Relaxed structures from a DFT study of a Si dangling bond (backed by three Si, a model of the Pb1 centre) near the interface of SiO2 on Si(001)

They can include metastable forms and reference structures, such as a clean host or a free molecule. Learned potentials proposed many of the starting structures, and made any amorphous part.

A reaction's end (H8O87Si166), relaxed in r2SCAN:
261
Lattice="12.1738 0 0 0 12.1738 0 -0.3008 0.1299 29.8115" pbc="T T T"
O 0.978 8.326 0.007
O 5.991 6.074 0.11
Si 9.413 11.25 0.132
O 3.742 1.548 0.264
Si 2.472 8.964 0.394
O 10.491 10.107 0.492
Si 2.237 0.951 0.563
Si 4.501 5.548 0.643
Si 11.745 7.677 0.646
Si 5.293 1.914 0.679
Si 11.916 3.915 0.747
Si 7.479 6.615 0.685
Si 7.184 10.527 0.666
Si 9.573 3.293 0.916
O 9.915 0.321 1.02
Si 2.345 10.994 1.681
Si 3.54 7.349 1.815
Si 6.12 0.062 1.89
Si 10.945 9.433 1.943
Si 1.103 2.442 1.978
Si 12.122 5.872 1.996
Si 7.251 8.57 1.976
Si 4.855 3.73 2.073
Si 8.43 4.972 2.055
Si 9.67 1.399 2.233
Si 4.195 11.559 3.144
Si 5.344 8.008 3.249
Si 0.546 10.423 3.177
Si 2.94 3.142 3.312
Si 1.79 6.648 3.262
Si 7.799 0.685 3.422
Si 6.658 4.292 3.427
Si 10.268 5.561 3.401
Si 9.08 9.091 3.358
Si 11.58 1.789 3.476
Si 3.563 1.221 4.561
Si 1.148 8.552 4.554
Si 4.769 9.806 4.633
Si 10.886 3.687 4.714
Si 2.384 4.919 4.723
Si 6.007 6.184 4.657
Si 8.454 10.968 4.672
Si -0.034 12.112 4.735
Si 7.218 2.479 4.79
Si 9.681 7.344 4.784
Si 1.798 0.613 6.023
Si 5.345 1.836 6.026
Si 4.215 5.531 6.049
Si 11.549 7.974 6.037
Si 2.95 9.159 5.982
Si 6.61 10.371 6.017
Si 9.072 3.074 6.09
Si 0.54 4.312 6.054
Si 7.817 6.741 6.071
Si 10.272 11.561 6.054
Si 9.682 1.232 7.408
Si 1.158 2.458 7.375
Si 4.788 3.677 7.389
Si 8.438 4.905 7.423
Si -0.054 6.137 7.405
Si 3.581 7.356 7.388
Si 7.218 8.565 7.419
Si 10.891 9.76 7.427
Si 2.371 10.969 7.388
Si 5.997 12.197 7.385
Si 7.833 0.641 8.742
Si 2.969 3.081 8.749
Si 11.507 1.861 8.75
Si 6.609 4.275 8.768
Si 10.282 5.524 8.756
Si 1.768 6.73 8.761
Si 5.401 7.942 8.777
Si 9.055 9.148 8.782
Si 0.542 10.399 8.765
Si 4.184 11.576 8.756
Si -0.065 0.057 10.126
Si 3.571 1.248 10.101
Si 7.242 2.461 10.122
Si 10.907 3.696 10.114
Si 2.384 4.901 10.123
Si 5.995 6.096 10.142
Si 9.646 7.307 10.143
Si 1.132 8.553 10.102
Si 4.794 9.768 10.126
Si 8.444 11.001 10.11
Si 1.755 0.664 11.491
Si 5.4 1.848 11.456
Si 9.071 3.106 11.475
Si 0.576 4.281 11.481
Si 4.178 5.499 11.531
Si 7.823 6.682 11.517
Si 11.487 7.929 11.467
Si 2.956 9.141 11.453
Si 6.618 10.399 11.472
Si 10.267 11.63 11.464
Si 9.686 1.301 12.83
Si -0.027 6.105 12.821
Si 7.194 8.551 12.8
Si 10.837 9.77 12.777
Si 2.339 10.964 12.779
Si 6.002 12.226 12.838
Si 1.193 2.487 12.901
Si 4.814 3.64 12.859
Si 8.452 4.868 12.928
Si 3.537 7.351 12.866
Si 8.996 9.201 14.132
Si 0.505 10.327 14.099
Si 4.146 11.555 14.143
Si 7.835 0.75 14.17
Si 11.502 1.906 14.221
Si 10.361 5.515 14.197
Si 5.378 7.983 14.178
Si 3.056 3.015 14.296
Si 6.584 4.229 14.289
Si 1.742 6.7 14.264
Si 8.374 11.069 15.449
Si -0.097 12.156 15.427
Si 5.98 6.166 15.502
Si 9.726 7.405 15.45
Si 3.593 1.105 15.639
Si 10.928 3.715 15.647
Si 2.51 4.892 15.614
Si 1.054 8.55 15.572
Si 4.779 9.786 15.565
Si 7.156 2.396 15.756
Si 7.947 6.593 16.663
Si 10.285 11.444 16.734
Si 1.775 0.109 16.818
Si 2.832 9.36 16.832
Si 6.446 10.931 16.793
Si 8.894 3.556 16.898
Si 0.685 4.327 16.938
Si 11.255 8.468 16.904
Si 5.543 1.055 17.005
Si 4.309 5.576 17.032
O 8.296 5.067 17.146
O 10.738 9.964 17.274
O 2.326 10.829 17.339
O 0.406 5.788 17.605
H 4.8 4.355 17.739
H 10.041 0.16 17.901
O 7.846 7.625 17.924
O 1.253 0.77 18.213
O 1.035 3.36 18.21
O 3.066 8.431 18.178
O 6.892 10.164 18.191
O 9.234 3.106 18.439
O 11.355 7.851 18.415
Si 4.141 7.307 18.666
Si 7.029 8.678 18.827
Si 11.718 6.347 18.85
O 10.376 5.473 18.993
O 5.535 8.082 18.978
Si 1.577 2.098 19.058
Si 4.608 1.359 19.2
O 3.19 2.19 19.245
Si 9.668 4.158 19.604
O 4.345 12.027 19.797
O 3.708 6.728 20.146
O 5.611 2.162 20.192
O 0.428 6.319 20.183
O 7.833 8.808 20.219
O 8.396 4.657 20.439
O 0.781 1.983 20.465
O 10.755 3.426 20.513
H 2.149 11.003 20.566
O 6.057 5.728 20.805
Si 3.472 11.401 21.038
O 10.579 0.877 21.14
O 7.993 1.483 21.052
H 2.4 7.947 21.115
O 8.708 11.153 21.11
Si 11.527 2.201 21.193
Si 4.696 6.371 21.403
Si 6.549 2.045 21.503
Si 7.264 4.938 21.53
Si 8.127 9.704 21.534
Si 9.093 0.449 21.635
Si 0.539 6.912 21.678
O 4.219 10.123 21.692
O 1.726 7.999 21.801
O 6.733 3.526 22.127
O 11.319 7.623 22.066
O 3.339 0.38 22.172
O 5.062 7.716 22.207
O 3.989 5.264 22.341
O 6.734 9.828 22.331
O 9.217 9.051 22.511
O 5.86 1.081 22.621
O 0.765 5.633 22.644
Si 5.243 9.274 22.597
O 11.757 2.644 22.731
O 7.768 5.856 22.768
Si 4.331 1.151 23.181
O 3.906 2.703 23.164
O 9.965 4.592 23.203
Si 10.396 8.235 23.225
O 8.981 0.539 23.252
Si 3.87 4.246 23.593
Si 10.975 3.51 23.853
Si 8.945 5.664 23.864
O 9.722 7.054 24.116
Si 1.056 5.276 24.185
O 11.296 9.143 24.226
O 4.991 9.445 24.197
O 2.447 4.488 24.307
O 11.253 0.248 24.436
Si 9.806 0.942 24.572
O 4.226 0.455 24.65
O 10.046 2.529 24.737
O 5.038 4.528 24.687
O -0.106 4.292 24.752
O 1.645 12.083 24.85
O 1.092 6.642 25.029
O 4.822 7.071 25.149
O 8.376 5.12 25.265
Si 5.443 8.53 25.46
O 7.071 8.523 25.615
Si 0.194 12.181 25.563
Si 3.029 12.25 25.673
Si 11.193 9.384 25.833
O 9.056 0.438 25.888
Si 4.944 5.634 25.87
O 9.599 9.459 26.105
O -0.217 10.763 26.265
Si 1.102 7.335 26.486
O 2.296 8.419 26.507
O 0.303 1.319 26.552
O 11.874 8.148 26.648
Si 8.087 9.277 26.636
O 3.176 10.916 26.55
O 2.899 1.311 26.744
Si 7.751 5.079 26.748
O 3.666 5.269 26.768
O 6.277 5.741 26.766
O 4.825 9.019 26.881
O 7.465 10.765 26.862
O 7.474 3.552 27.182
Si 3.3 9.459 27.227
Si 8.319 12.1 27.205
Si 1.547 1.899 27.459
O 1.785 3.512 27.608
O 1.344 6.153 27.59
O 7.309 1.044 27.773
Si 2.476 4.989 27.817
O 8.739 5.877 27.759
O 8.193 8.47 28.027
H 5.515 11.943 28.013
H 4.218 0.572 28.098
Si 7.296 2.532 28.415
O 9.369 11.734 28.373
O 4.761 12.115 28.586
Si 8.751 7.148 28.801
O 2.985 9.407 28.812
O 1.26 1.188 28.886
H -0.15 4.267 29.148
O 5.89 2.636 29.227
H 6.168 10.294 29.236
O 3.167 5.153 29.276
O 10.279 7.421 29.334
O 8.565 2.814 29.364

A reaction's end (H8O87Si166), relaxed in r2SCAN:
261
Lattice="12.1738 0 0 0 12.1738 0 -0.3008 0.1299 29.8115" pbc="T T T"
O 0.922 8.309 0.005
O 5.962 6.086 0.112
Si 9.417 11.283 0.123
O 3.819 1.376 0.229
Si 2.415 8.933 0.396
Si 2.263 0.923 0.546
H 4.793 9.799 0.487
O 10.46 10.108 0.489
Si 4.475 5.558 0.646
Si 7.151 10.635 0.63
Si 5.299 1.909 0.709
Si 11.915 3.914 0.74
Si 7.45 6.633 0.68
Si 11.699 7.668 0.659
Si 9.565 3.297 0.898
O 9.951 0.336 1.02
H 4.719 9.688 1.222
Si 2.3 10.98 1.686
Si 3.495 7.335 1.833
Si 7.21 8.619 1.925
Si 10.91 9.438 1.943
Si 6.129 0.097 1.973
Si 1.122 2.438 1.957
Si 8.411 4.977 2.037
Si 12.093 5.864 2.005
Si 4.826 3.737 2.068
Si 9.683 1.414 2.23
Si 5.329 8.005 3.241
Si 0.51 10.425 3.181
Si 4.16 11.575 3.162
Si 2.925 3.146 3.321
Si 1.756 6.64 3.275
Si 9.037 9.108 3.337
Si 6.643 4.29 3.414
Si 10.239 5.557 3.402
Si 7.829 0.706 3.456
Si 11.592 1.801 3.47
Si 3.543 1.23 4.579
Si 1.124 8.555 4.556
Si 4.749 9.805 4.629
Si 10.876 3.69 4.715
Si 2.365 4.919 4.734
Si 5.993 6.184 4.651
Si 8.446 10.971 4.686
Si 12.123 12.12 4.737
Si 7.213 2.497 4.802
Si 9.649 7.355 4.767
Si 1.777 0.618 6.033
Si 5.335 1.843 6.03
Si 4.202 5.535 6.049
Si 11.52 7.979 6.03
Si 2.931 9.16 5.981
Si 6.59 10.376 6.016
Si 9.066 3.084 6.099
Si 0.522 4.314 6.063
Si 7.8 6.744 6.068
Si 10.262 11.565 6.065
Si 9.667 1.236 7.414
Si 1.139 2.461 7.384
Si 4.777 3.683 7.392
Si 8.429 4.916 7.428
Si -0.074 6.145 7.404
Si 3.566 7.36 7.389
Si 7.202 8.568 7.417
Si 10.879 9.762 7.432
Si 2.358 10.97 7.39
Si 5.984 12.201 7.388
Si 7.819 0.643 8.746
Si 11.492 1.864 8.759
Si 2.956 3.085 8.751
Si 6.598 4.28 8.77
Si 10.27 5.531 8.763
Si 1.752 6.734 8.759
Si 5.387 7.946 8.777
Si 9.039 9.151 8.782
Si 0.531 10.399 8.769
Si 4.171 11.579 8.757
Si -0.077 0.058 10.129
Si 3.56 1.251 10.102
Si 7.23 2.465 10.125
Si 10.894 3.7 10.12
Si 2.37 4.905 10.122
Si 5.984 6.101 10.144
Si 9.634 7.313 10.148
Si 1.122 8.555 10.106
Si 4.783 9.772 10.128
Si 8.432 11.003 10.112
Si 1.744 0.666 11.493
Si 5.389 1.85 11.457
Si 9.059 3.108 11.478
Si 0.566 4.283 11.484
Si 4.167 5.502 11.531
Si 7.812 6.685 11.52
Si 11.476 7.933 11.471
Si 2.946 9.144 11.456
Si 6.608 10.4 11.474
Si 10.256 11.63 11.467
Si 9.677 1.302 12.833
Si -0.036 6.107 12.822
Si 7.185 8.554 12.803
Si 10.829 9.772 12.782
Si 2.33 10.966 12.782
Si 5.993 12.228 12.84
Si 1.184 2.488 12.903
Si 4.804 3.643 12.86
Si 8.442 4.87 12.931
Si 3.529 7.353 12.867
Si 8.988 9.201 14.135
Si 0.497 10.33 14.104
Si 4.139 11.556 14.146
Si 7.827 0.751 14.172
Si 11.493 1.906 14.223
Si 10.354 5.516 14.199
Si 5.37 7.983 14.181
Si 3.049 3.015 14.297
Si 6.575 4.229 14.291
Si 1.734 6.702 14.264
Si -0.102 12.158 15.434
Si 5.973 6.167 15.504
Si 9.72 7.405 15.452
Si 8.367 11.07 15.451
Si 3.59 1.106 15.641
Si 10.921 3.715 15.649
Si 2.504 4.894 15.612
Si 1.048 8.551 15.574
Si 4.771 9.787 15.569
Si 7.15 2.396 15.759
Si 7.941 6.593 16.663
Si 10.277 11.445 16.738
Si 1.774 0.109 16.822
Si 2.826 9.358 16.838
Si 6.44 10.931 16.795
Si 8.888 3.557 16.901
Si 0.682 4.327 16.935
Si 11.249 8.469 16.905
Si 5.539 1.054 17.011
Si 4.302 5.575 17.031
O 8.289 5.067 17.148
O 10.729 9.964 17.276
O 2.32 10.828 17.343
O 0.399 5.791 17.596
H 4.793 4.352 17.736
H 10.032 0.16 17.905
O 7.843 7.627 17.923
O 1.264 0.777 18.218
O 1.04 3.365 18.209
O 3.061 8.427 18.183
O 6.886 10.164 18.193
O 9.232 3.106 18.441
O 11.351 7.852 18.416
Si 4.137 7.303 18.668
Si 11.716 6.348 18.846
Si 7.024 8.677 18.827
O 10.375 5.474 18.991
O 5.531 8.079 18.976
Si 1.589 2.107 19.058
Si 4.612 1.359 19.21
O 3.201 2.204 19.247
Si 9.675 4.155 19.604
O 4.332 12.033 19.808
O 3.713 6.716 20.148
O 5.625 2.148 20.202
O 0.436 6.316 20.173
O 7.829 8.806 20.219
O 0.799 1.989 20.467
O 10.772 3.426 20.502
O 8.409 4.647 20.451
H 2.141 11.011 20.594
O 6.07 5.72 20.802
O 10.596 0.873 21.117
O 8.009 1.478 21.069
H 2.411 7.948 21.118
O 8.716 11.146 21.106
Si 3.473 11.395 21.054
Si 11.54 2.2 21.185
Si 4.707 6.357 21.4
Si 6.561 2.034 21.515
Si 7.272 4.929 21.537
Si 8.13 9.7 21.533
Si 9.116 0.44 21.628
Si 0.548 6.907 21.668
O 4.227 10.101 21.668
O 1.728 8.001 21.794
O 6.738 3.519 22.134
O 11.325 7.61 22.058
O 3.362 0.348 22.215
O 5.073 7.703 22.204
O 4.006 5.244 22.335
O 6.739 9.822 22.336
O 9.221 9.04 22.505
O 5.88 1.071 22.637
O 0.782 5.625 22.63
Si 5.246 9.263 22.588
O 11.764 2.639 22.726
O 7.774 5.846 22.776
O 9.04 0.519 23.246
Si 4.355 1.133 23.214
O 3.916 2.682 23.173
O 9.971 4.579 23.208
Si 10.404 8.228 23.217
Si 3.885 4.227 23.59
Si 10.991 3.504 23.855
Si 8.955 5.655 23.867
O 9.734 7.047 24.112
Si 1.076 5.277 24.173
O 11.309 9.145 24.207
O 4.977 9.437 24.186
O 2.463 4.485 24.301
O 11.325 0.25 24.433
Si 9.865 0.922 24.565
O 4.27 0.453 24.689
O 10.078 2.513 24.745
O -0.09 4.298 24.743
O 5.054 4.51 24.682
O 1.718 12.01 24.946
O 1.121 6.651 25.005
O 4.813 7.052 25.12
O 8.394 5.109 25.272
Si 5.43 8.51 25.44
O 7.061 8.513 25.584
Si 0.24 12.169 25.587
Si 11.203 9.383 25.814
Si 3.101 12.281 25.759
O 9.099 0.393 25.864
Si 4.953 5.623 25.856
O 9.605 9.433 26.071
O -0.229 10.76 26.276
Si 1.128 7.374 26.447
O 2.279 8.514 26.42
O 0.326 1.322 26.556
O 11.88 8.144 26.624
Si 8.099 9.246 26.594
O 2.922 1.398 26.732
Si 7.749 5.072 26.746
O 6.288 5.759 26.746
O 3.306 11.003 26.72
O 3.686 5.256 26.767
O 7.488 10.743 26.844
O 4.815 8.979 26.869
O 7.443 3.554 27.189
Si 3.304 9.47 27.23
Si 8.334 12.1 27.18
Si 1.567 1.933 27.454
O 1.755 3.556 27.604
O 1.396 6.218 27.57
O 7.317 1.039 27.729
Si 2.481 5.013 27.805
O 8.733 5.862 27.767
O 8.177 8.457 27.997
H 6.318 10.581 28.217
Si 7.292 2.508 28.403
O 9.376 11.744 28.36
Si 8.722 7.141 28.796
O 2.914 9.337 28.792
O 1.277 1.224 28.884
H -0.152 4.294 29.146
O 5.908 10.695 29.086
O 5.899 2.572 29.24
O 8.566 2.796 29.35
O 3.154 5.16 29.273
O 10.242 7.415 29.343

A reaction's end (H8O87Si166), relaxed in r2SCAN:
261
Lattice="12.1738 0 0 0 12.1738 0 -0.3008 0.1299 29.8115" pbc="T T T"
O 0.97 8.314 0.008
Si 9.406 11.269 0.128
O 3.83 1.362 0.225
O 6.078 5.741 0.223
Si 2.468 8.946 0.381
Si 2.273 0.916 0.541
O 10.453 10.093 0.478
Si 11.736 7.662 0.647
Si 5.297 1.903 0.735
Si 11.928 3.903 0.749
Si 4.506 5.455 0.683
Si 7.469 6.587 0.679
Si 7.172 10.595 0.684
Si 9.578 3.29 0.908
O 9.947 0.318 1.024
Si 2.337 10.969 1.683
Si 3.569 7.326 1.781
Si 7.231 8.57 1.93
Si 10.925 9.426 1.928
Si 6.138 0.082 1.97
Si 1.129 2.419 1.962
Si 12.129 5.861 2.001
Si 4.809 3.68 2.14
Si 8.457 4.973 2.062
Si 9.687 1.401 2.229
Si 1.812 6.637 3.244
Si 5.346 8.004 3.234
Si 0.534 10.406 3.171
Si 4.184 11.548 3.162
Si 9.057 9.085 3.337
Si 2.911 3.105 3.365
Si 6.668 4.278 3.418
Si 10.283 5.544 3.416
Si 7.836 0.692 3.458
Si 11.599 1.78 3.471
Si 1.152 8.536 4.543
Si 3.554 1.193 4.596
Si 6.011 6.174 4.645
Si 4.768 9.789 4.635
Si 10.904 3.674 4.723
Si 2.381 4.917 4.733
Si 8.463 10.954 4.681
Si -0.032 12.098 4.733
Si 7.228 2.485 4.807
Si 9.677 7.341 4.772
Si 1.789 0.592 6.043
Si 5.351 1.827 6.034
Si 4.221 5.524 6.046
Si 11.547 7.966 6.028
Si 2.947 9.146 5.982
Si 6.611 10.362 6.018
Si 9.086 3.071 6.1
Si 0.544 4.307 6.07
Si 7.819 6.734 6.065
Si 10.279 11.55 6.06
Si 9.686 1.222 7.412
Si 1.161 2.449 7.384
Si 4.792 3.671 7.392
Si 8.444 4.904 7.426
Si -0.058 6.134 7.409
Si 3.582 7.346 7.389
Si 7.22 8.555 7.418
Si 10.899 9.749 7.43
Si 2.37 10.95 7.399
Si 6.002 12.187 7.39
Si 7.837 0.632 8.746
Si 11.509 1.854 8.757
Si 2.974 3.073 8.753
Si 6.614 4.27 8.769
Si 10.283 5.523 8.764
Si 1.768 6.723 8.762
Si 5.402 7.935 8.777
Si 9.058 9.14 8.781
Si 0.544 10.386 8.775
Si 4.186 11.566 8.759
Si -0.062 0.05 10.13
Si 3.575 1.24 10.104
Si 7.245 2.455 10.124
Si 10.909 3.691 10.118
Si 2.385 4.895 10.124
Si 5.998 6.09 10.143
Si 9.649 7.304 10.15
Si 1.135 8.543 10.11
Si 4.797 9.76 10.13
Si 8.448 10.992 10.112
Si 1.758 0.659 11.495
Si 5.404 1.842 11.457
Si 9.073 3.1 11.477
Si 0.578 4.275 11.484
Si 4.18 5.494 11.532
Si 7.824 6.678 11.52
Si 11.489 7.924 11.475
Si 2.959 9.136 11.457
Si 6.622 10.393 11.474
Si 10.27 11.624 11.468
Si 9.69 1.295 12.834
Si -0.024 6.099 12.824
Si 7.198 8.547 12.803
Si 10.841 9.766 12.784
Si 2.342 10.959 12.783
Si 6.006 12.221 12.84
Si 1.195 2.482 12.904
Si 4.816 3.635 12.859
Si 8.455 4.863 12.928
Si 3.541 7.346 12.868
Si 8.999 9.197 14.137
Si 0.508 10.326 14.106
Si 4.149 11.553 14.145
Si 7.838 0.745 14.173
Si 11.504 1.902 14.225
Si 10.364 5.511 14.198
Si 5.381 7.98 14.18
Si 3.058 3.012 14.297
Si 6.587 4.224 14.287
Si 1.745 6.696 14.266
Si -0.093 12.155 15.436
Si 5.983 6.161 15.499
Si 9.732 7.4 15.452
Si 8.375 11.066 15.455
Si 3.595 1.103 15.64
Si 10.93 3.713 15.65
Si 2.513 4.889 15.616
Si 1.058 8.547 15.575
Si 4.781 9.785 15.566
Si 7.16 2.393 15.756
Si 7.949 6.586 16.658
Si 10.286 11.44 16.74
Si 1.78 0.11 16.827
Si 2.836 9.36 16.834
Si 6.446 10.931 16.797
Si 8.896 3.552 16.901
Si 0.686 4.328 16.939
Si 11.259 8.464 16.907
Si 5.546 1.059 17.006
Si 4.314 5.574 17.029
O 8.296 5.062 17.148
O 10.739 9.959 17.277
O 2.327 10.827 17.343
O 0.414 5.79 17.609
H 4.805 4.355 17.741
H 10.042 0.154 17.908
O 7.844 7.625 17.912
O 1.271 0.772 18.227
O 1.028 3.359 18.212
O 3.073 8.432 18.179
O 6.886 10.161 18.195
O 9.237 3.102 18.443
O 11.36 7.849 18.42
Si 4.145 7.303 18.664
Si 7.032 8.673 18.824
Si 11.721 6.345 18.853
O 10.379 5.469 18.986
O 5.541 8.073 18.989
Si 1.582 2.107 19.066
Si 4.609 1.377 19.198
O 3.195 2.216 19.249
Si 9.671 4.158 19.604
O 4.331 12.045 19.784
O 3.701 6.715 20.136
O 5.619 2.164 20.196
O 0.422 6.313 20.192
O 7.857 8.802 20.206
O 8.4 4.66 20.438
O 0.788 1.997 20.475
O 10.757 3.432 20.519
H 2.12 11.049 20.559
O 6.05 5.707 20.799
Si 3.456 11.415 21.02
O 10.59 0.881 21.143
O 7.999 1.47 21.052
H 2.371 7.971 21.117
O 8.738 11.146 21.107
Si 11.532 2.209 21.201
Si 4.692 6.361 21.39
Si 6.559 2.039 21.505
Si 7.264 4.933 21.528
Si 8.132 9.705 21.519
Si 9.107 0.445 21.637
O 4.192 10.104 21.624
Si 0.52 6.912 21.685
O 1.703 8.005 21.81
O 6.748 3.519 22.132
O 11.291 7.613 22.062
O 3.353 0.369 22.182
O 5.07 7.714 22.178
O 3.982 5.269 22.343
O 6.716 9.852 22.273
O 9.187 9.041 22.528
Si 5.231 9.281 22.533
O 5.868 1.08 22.625
O 11.75 2.65 22.742
O 0.749 5.643 22.663
O 7.76 5.859 22.764
Si 4.34 1.152 23.188
O 3.915 2.706 23.161
O 9.948 4.588 23.226
Si 10.377 8.229 23.229
O 8.991 0.535 23.253
Si 3.863 4.247 23.592
Si 10.965 3.508 23.869
Si 8.923 5.662 23.874
O 9.707 7.05 24.129
O 4.972 9.47 24.128
Si 1.048 5.277 24.2
O 11.297 9.137 24.213
O 2.439 4.485 24.305
O 11.246 0.248 24.467
Si 9.793 0.937 24.589
O 4.232 0.472 24.661
O 5.027 4.547 24.689
O 10.037 2.525 24.752
O -0.116 4.293 24.765
O 1.656 12.088 24.893
O 1.095 6.635 25.056
O 4.795 7.099 25.129
O 8.324 5.122 25.268
Si 5.409 8.57 25.398
O 7.03 8.542 25.606
Si 0.196 12.191 25.589
Si 3.039 0.167 25.711
Si 11.178 9.397 25.817
O 9.008 0.442 25.888
Si 4.922 5.664 25.856
O 9.579 9.486 26.049
O -0.221 10.761 26.271
O 2.217 8.531 26.446
Si 1.08 7.377 26.487
O 0.288 1.334 26.573
O 11.829 8.148 26.641
Si 8.082 9.284 26.608
O 2.886 1.459 26.684
O 3.186 11.066 26.686
Si 7.711 5.087 26.757
O 3.649 5.318 26.767
O 6.247 5.797 26.776
O 4.745 9.102 26.782
O 7.443 10.753 26.868
O 7.393 3.574 27.205
Si 3.228 9.54 27.194
Si 8.265 12.107 27.208
Si 1.54 1.959 27.448
O 1.727 3.583 27.602
O 1.376 6.243 27.628
O 7.264 1.051 27.783
Si 2.465 5.03 27.826
O 8.722 5.865 27.757
O 8.224 8.459 27.985
Si 7.271 2.533 28.431
H 5.463 7.429 28.444
O 9.335 11.752 28.368
H 5.634 8.932 28.623
Si 8.745 7.141 28.796
O 2.932 9.451 28.781
O 1.292 1.234 28.877
O 5.501 8.116 29.118
H -0.142 4.271 29.153
H 6.088 10.637 29.231
O 5.889 2.607 29.284
O 3.182 5.123 29.278
O 10.274 7.399 29.334
O 8.563 2.824 29.35
